Relaxed surfaces of TbMnO3 (P63cm)

Miller indices refer to the conventional cell with roughly a = 6.2 Å, c = 11.4 Å. A slab's termination, or an adsorbate's site, needn't be the most stable one. Unless it was free, the lattice is the bulk crystal's, which may come from another functional.

A (11-20) slab (24 Mn, 72 O and 24 Tb atoms, net moment 32 μB), relaxed in r2SCAN:
120
Lattice="10.6429 0 0 0 11.4608 0 0 0 26.9836" pbc="T T F"
O 10.637 1.743 7.715
O 3.658 1.839 7.926
O 6.981 1.832 7.926
O 3.431 9.651 7.902
O 7.212 9.651 7.903
O 0.002 9.562 8.054
Mn 3.549 0.008 8.199
Mn 7.096 0.006 8.206
Mn 10.637 11.401 8.173
Tb 1.743 2.577 8.845
O 1.769 0.175 8.867
O 8.867 0.167 8.899
Tb 8.893 2.557 8.861
Tb 5.319 3.066 8.876
Tb 1.807 8.408 8.902
Tb 8.839 8.425 8.915
Tb 5.321 8.955 8.932
O 5.324 11.263 8.912
O 5.315 5.346 9.131
O 1.784 6.04 9.08
O 8.863 6.05 9.097
O 10.636 3.892 9.672
Mn 3.542 5.7 9.785
Mn 7.092 5.703 9.756
Mn 0.005 5.795 9.767
O 3.758 7.576 9.824
O 6.885 7.578 9.814
O 3.333 3.832 9.921
O 7.307 3.834 9.905
O 0.003 7.651 10.069
O 5.323 1.901 10.764
O 1.945 9.572 10.842
O 1.601 1.843 10.948
O 8.698 9.57 10.867
O 9.03 1.848 10.978
Mn 1.778 11.435 10.992
Mn 5.32 0.033 11.07
O 5.328 9.623 11.102
Mn 8.864 11.437 11.052
O 3.531 0.234 11.857
O 7.099 0.243 11.855
Tb 3.524 2.683 11.926
Tb 7.11 2.727 11.926
Tb 10.64 3.207 11.922
O 0.01 11.169 11.851
Tb 3.557 8.323 11.976
Tb 7.091 8.297 11.973
Tb 0.004 8.857 11.964
O 10.635 5.492 12.096
O 3.544 5.935 12.119
O 7.106 5.915 12.114
O 5.308 3.871 12.808
Mn 1.768 5.724 12.914
Mn 5.322 5.735 12.923
O 1.632 7.594 12.925
O 9.017 7.592 12.943
O 1.904 3.858 13.048
Mn 8.878 5.726 12.971
O 8.742 3.863 13.074
O 5.322 7.594 13.19
O 10.642 1.863 13.794
O 3.417 9.589 13.936
O 7.222 9.593 13.909
O 6.947 1.862 14.04
Mn 7.086 11.456 14.012
Mn 0 0.005 14.06
O 3.689 1.863 14.059
Mn 3.553 11.454 14.07
O 0.013 9.601 14.176
O 1.777 0.205 14.865
O 8.857 0.185 14.87
O 5.328 11.223 14.888
Tb 1.764 2.593 15.008
Tb 8.873 2.566 15.01
Tb 5.317 3.126 15.019
O 5.312 5.439 15.132
O 1.79 5.965 15.127
O 8.865 5.973 15.128
Tb 1.798 8.414 15.058
Tb 8.854 8.457 15.058
Tb 5.324 8.938 15.062
O 10.636 3.892 15.882
Mn 7.1 5.706 15.932
Mn 0.001 5.763 15.914
Mn 3.543 5.705 15.991
O 3.72 7.573 16.035
O 6.934 7.578 16.005
O 3.376 3.841 16.142
O 7.266 3.84 16.117
O 10.641 7.632 16.219
O 5.318 1.92 16.914
O 1.988 9.563 17.063
O 8.656 9.565 17.079
Mn 5.316 0.064 17.217
O 1.563 1.846 17.159
O 9.079 1.848 17.17
Mn 1.779 11.43 17.199
Mn 8.872 11.433 17.227
O 5.328 9.622 17.311
O 3.537 0.309 17.903
O 7.101 0.319 17.886
O 0.006 11.076 17.852
Tb 3.514 2.677 18.082
Tb 7.125 2.694 18.069
Tb 0 3.225 18.052
O 10.64 5.533 18.072
O 3.552 5.905 18.117
O 7.097 5.898 18.084
Tb 3.578 8.308 18.139
Tb 7.071 8.288 18.123
Tb 0.002 8.797 18.108
Mn 1.772 5.739 18.785
Mn 5.327 5.671 18.811
Mn 8.868 5.736 18.778
O 5.32 3.831 18.93
O 1.89 3.921 19.081
O 8.752 3.921 19.081
O 1.663 7.57 19.058
O 8.983 7.563 19.057
O 5.327 7.473 19.268

A (21-30) slab (36 Mn, 108 O and 36 Tb atoms, net moment 48 μB), relaxed in r2SCAN with the first 76 atoms held:
180
Lattice="11.4608 0 0 0 16.2573 0 0 0 28.3389" pbc="T T F"
Mn 5.724 4.255 11.768
Mn 11.455 9.674 11.766
O 1.854 9.839 11.823
O 0.21 15.097 11.77
Tb 2.634 15.097 11.768
O 5.94 15.093 11.769
Tb 8.365 15.095 11.767
O 3.867 4.135 11.875
O 3.867 0.744 12.276
O 1.854 6.162 12.271
Mn 5.724 0.773 12.434
Mn 11.455 6.195 12.44
Tb 3.165 11.614 12.438
O 5.472 11.616 12.439
Tb 8.896 11.611 12.437
O 11.202 11.609 12.436
O 7.584 0.805 12.604
O 9.598 6.223 12.599
O 9.598 2.833 12.999
Mn 11.455 2.713 13.106
O 0.21 8.131 13.106
Tb 2.634 8.13 13.108
O 5.94 8.128 13.105
Tb 8.365 8.128 13.107
O 7.584 13.386 13.052
Mn 5.725 13.551 13.109
O 1.854 2.582 13.219
O 3.868 13.705 13.162
O 7.584 10.191 13.667
O 9.598 15.326 13.724
O 0.21 4.646 13.781
Tb 2.634 4.646 13.779
O 5.94 4.642 13.78
Tb 8.365 4.644 13.778
Mn 5.724 10.061 13.78
Mn 11.455 15.48 13.777
O 1.854 15.645 13.834
O 3.867 9.941 13.887
O 3.867 6.551 14.287
O 1.854 11.969 14.282
Tb 3.165 1.163 14.449
O 5.472 1.165 14.45
Tb 8.896 1.16 14.448
O 11.202 1.158 14.447
Mn 5.724 6.579 14.446
Mn 11.455 12.001 14.452
O 7.584 6.611 14.615
O 9.598 12.029 14.61
O 9.598 8.639 15.011
O 7.584 2.935 15.063
Mn 5.725 3.1 15.12
Mn 11.455 8.519 15.118
O 0.21 13.938 15.117
Tb 2.634 13.936 15.119
O 5.94 13.934 15.116
Tb 8.365 13.934 15.118
O 3.868 3.254 15.174
O 1.854 8.389 15.231
O 9.598 4.875 15.735
O 7.584 15.998 15.678
Mn 11.455 5.029 15.788
O 1.854 5.194 15.846
O 5.94 10.449 15.791
Tb 8.365 10.45 15.79
O 0.21 10.452 15.793
Tb 2.634 10.452 15.791
Mn 5.724 15.867 15.791
O 3.867 15.747 15.898
O 1.854 1.518 16.294
O 3.867 12.357 16.299
Mn 11.455 1.55 16.463
Tb 3.165 6.969 16.46
O 5.472 6.971 16.461
Tb 8.896 6.966 16.459
O 11.202 6.964 16.459
Mn 5.724 12.385 16.457
O 9.632 14.224 7.788
O 1.82 14.489 7.803
Mn 11.435 14.442 8.122
O 1.747 10.813 8.292
Tb 8.898 0.001 8.499
O 11.179 0.007 8.483
O 5.438 16.131 8.481
Tb 3.188 16.152 8.482
O 9.577 10.854 8.592
Mn 11.409 10.908 8.737
O 7.528 1.645 9.018
O 9.667 7.484 9.094
Tb 2.547 12.741 9.071
O 0.166 12.781 9.124
Tb 8.424 12.769 9.085
O 3.926 1.887 9.192
O 1.845 7.27 9.197
O 6.07 12.78 9.258
Mn 5.716 1.505 9.377
Mn 0.019 7.428 9.426
O 7.634 14.858 9.612
Mn 5.751 14.62 9.675
O 0.206 9.306 9.785
Tb 2.621 9.312 9.753
Tb 8.367 9.252 9.757
O 3.85 14.515 9.811
O 9.696 3.759 9.86
O 1.814 4.08 9.885
O 6.019 9.309 9.927
O 1.874 0.312 10.209
Mn 0.027 3.922 10.211
O 3.868 11.205 10.2
Mn 5.785 11.186 10.347
Mn 0.003 0.377 10.368
Tb 3.138 5.819 10.433
Tb 8.919 5.803 10.441
O 11.226 5.832 10.483
O 9.603 0.407 10.554
O 5.407 5.835 10.637
O 7.658 11.237 10.585
Tb 2.689 2.352 11.013
Tb 8.353 2.36 11.015
O 7.602 7.526 11.027
Mn 5.715 7.716 11.023
O 9.589 13.288 10.982
O 0.247 2.26 11.108
O 5.942 2.321 11.128
O 3.832 7.936 11.106
O 1.842 13.028 11.174
Mn 11.442 13.204 11.198
O 7.589 4.398 11.634
O 9.599 9.506 11.674
O 9.585 1.555 16.642
O 7.588 12.417 16.652
O 0.158 3.492 17.081
O 5.904 3.556 17.099
O 7.563 8.745 17.115
Mn 5.707 8.884 17.05
O 9.545 14.486 17.06
Tb 2.652 3.444 17.195
Tb 8.463 3.458 17.216
O 3.85 9.068 17.21
Mn 11.427 14.339 17.22
O 1.859 14.157 17.276
O 0.258 16.223 17.611
O 7.582 5.561 17.713
O 5.952 16.234 17.746
Tb 8.333 0.012 17.8
Mn 5.717 5.413 17.845
O 9.553 10.644 17.807
Tb 2.617 16.237 17.792
Mn 11.436 10.864 17.868
O 1.867 11.052 17.875
Mn 5.713 1.896 18.035
O 3.846 5.33 17.966
O 3.899 1.825 18.167
O 1.89 7.339 18.314
O 11.102 12.736 18.265
O 5.494 12.775 18.431
O 7.48 1.952 18.545
Mn 0.018 7.462 18.542
Tb 3.181 12.784 18.454
Tb 8.84 12.778 18.477
O 9.564 7.416 18.686
Mn 5.739 14.656 18.793
Mn 0.005 4.29 18.869
O 9.623 4.205 19.037
O 0.302 9.29 18.994
Tb 2.673 9.338 19.146
O 5.904 9.296 19.12
O 7.56 14.575 19.091
O 3.928 14.842 19.068
O 1.771 3.863 19.214
Tb 8.291 9.302 19.167
Mn 5.729 11.154 19.488
O 5.964 5.806 19.748
Tb 2.588 5.857 19.737
Tb 8.334 5.873 19.735
O 7.553 11.343 19.724
O 0.265 5.934 19.759
O 3.913 11.109 19.821
Mn 5.697 7.625 20.142
O 3.837 7.672 20.304
O 7.497 7.765 20.61

A (10-10) slab (12 Mn, 36 O and 12 Tb atoms, net moment 16 μB), relaxed in r2SCAN:
60
Lattice="6.1447 0 0 0 11.4608 0 0 0 24.5343" pbc="T T F"
O 4.36 3.956 7.808
O 1.785 9.687 7.808
O 6.063 0.277 7.908
Tb 6.086 2.581 7.915
O 0.082 6.008 7.908
Tb 0.059 8.311 7.915
O 2.051 1.835 7.966
O 4.094 7.565 7.966
Mn 1.758 0.025 8.216
Mn 4.387 5.756 8.216
Tb 3.056 3.137 9.497
Tb 3.089 8.868 9.497
O 4.956 1.848 9.632
O 0.832 3.84 9.557
O 3.046 5.47 9.636
Mn 1.006 5.716 9.593
O 1.188 7.579 9.632
O 5.312 9.57 9.557
O 3.098 11.201 9.636
Mn 5.139 11.446 9.593
O 2.125 1.846 11.216
O 4.02 7.577 11.216
O 6.137 0.189 11.402
Tb 0 2.645 11.417
Mn 4.096 5.712 11.406
O 0.008 5.92 11.402
Tb 0 8.375 11.417
Mn 2.049 11.443 11.406
O 4.17 3.855 11.5
O 1.975 9.585 11.5
O 1.098 3.855 13.034
O 5.047 9.585 13.034
O 3.065 0.189 13.133
Tb 3.072 2.645 13.117
Mn 1.024 5.712 13.128
O 3.08 5.92 13.133
Tb 3.072 8.375 13.117
Mn 5.121 11.443 13.128
O 5.197 1.846 13.318
O 0.947 7.577 13.318
O 1.884 1.848 14.902
O 6.119 5.47 14.899
Mn 4.078 5.716 14.941
O 4.261 7.579 14.902
O 0.026 11.201 14.899
Mn 2.067 11.446 14.941
Tb 6.128 3.137 15.037
O 3.905 3.84 14.977
Tb 0.017 8.868 15.037
O 2.24 9.57 14.977
Mn 4.83 0.025 16.318
Mn 1.314 5.756 16.318
O 2.991 0.277 16.627
O 5.123 1.835 16.568
Tb 3.014 2.581 16.619
O 3.154 6.008 16.627
O 1.021 7.565 16.568
Tb 3.131 8.311 16.619
O 1.288 3.956 16.726
O 4.857 9.687 16.726
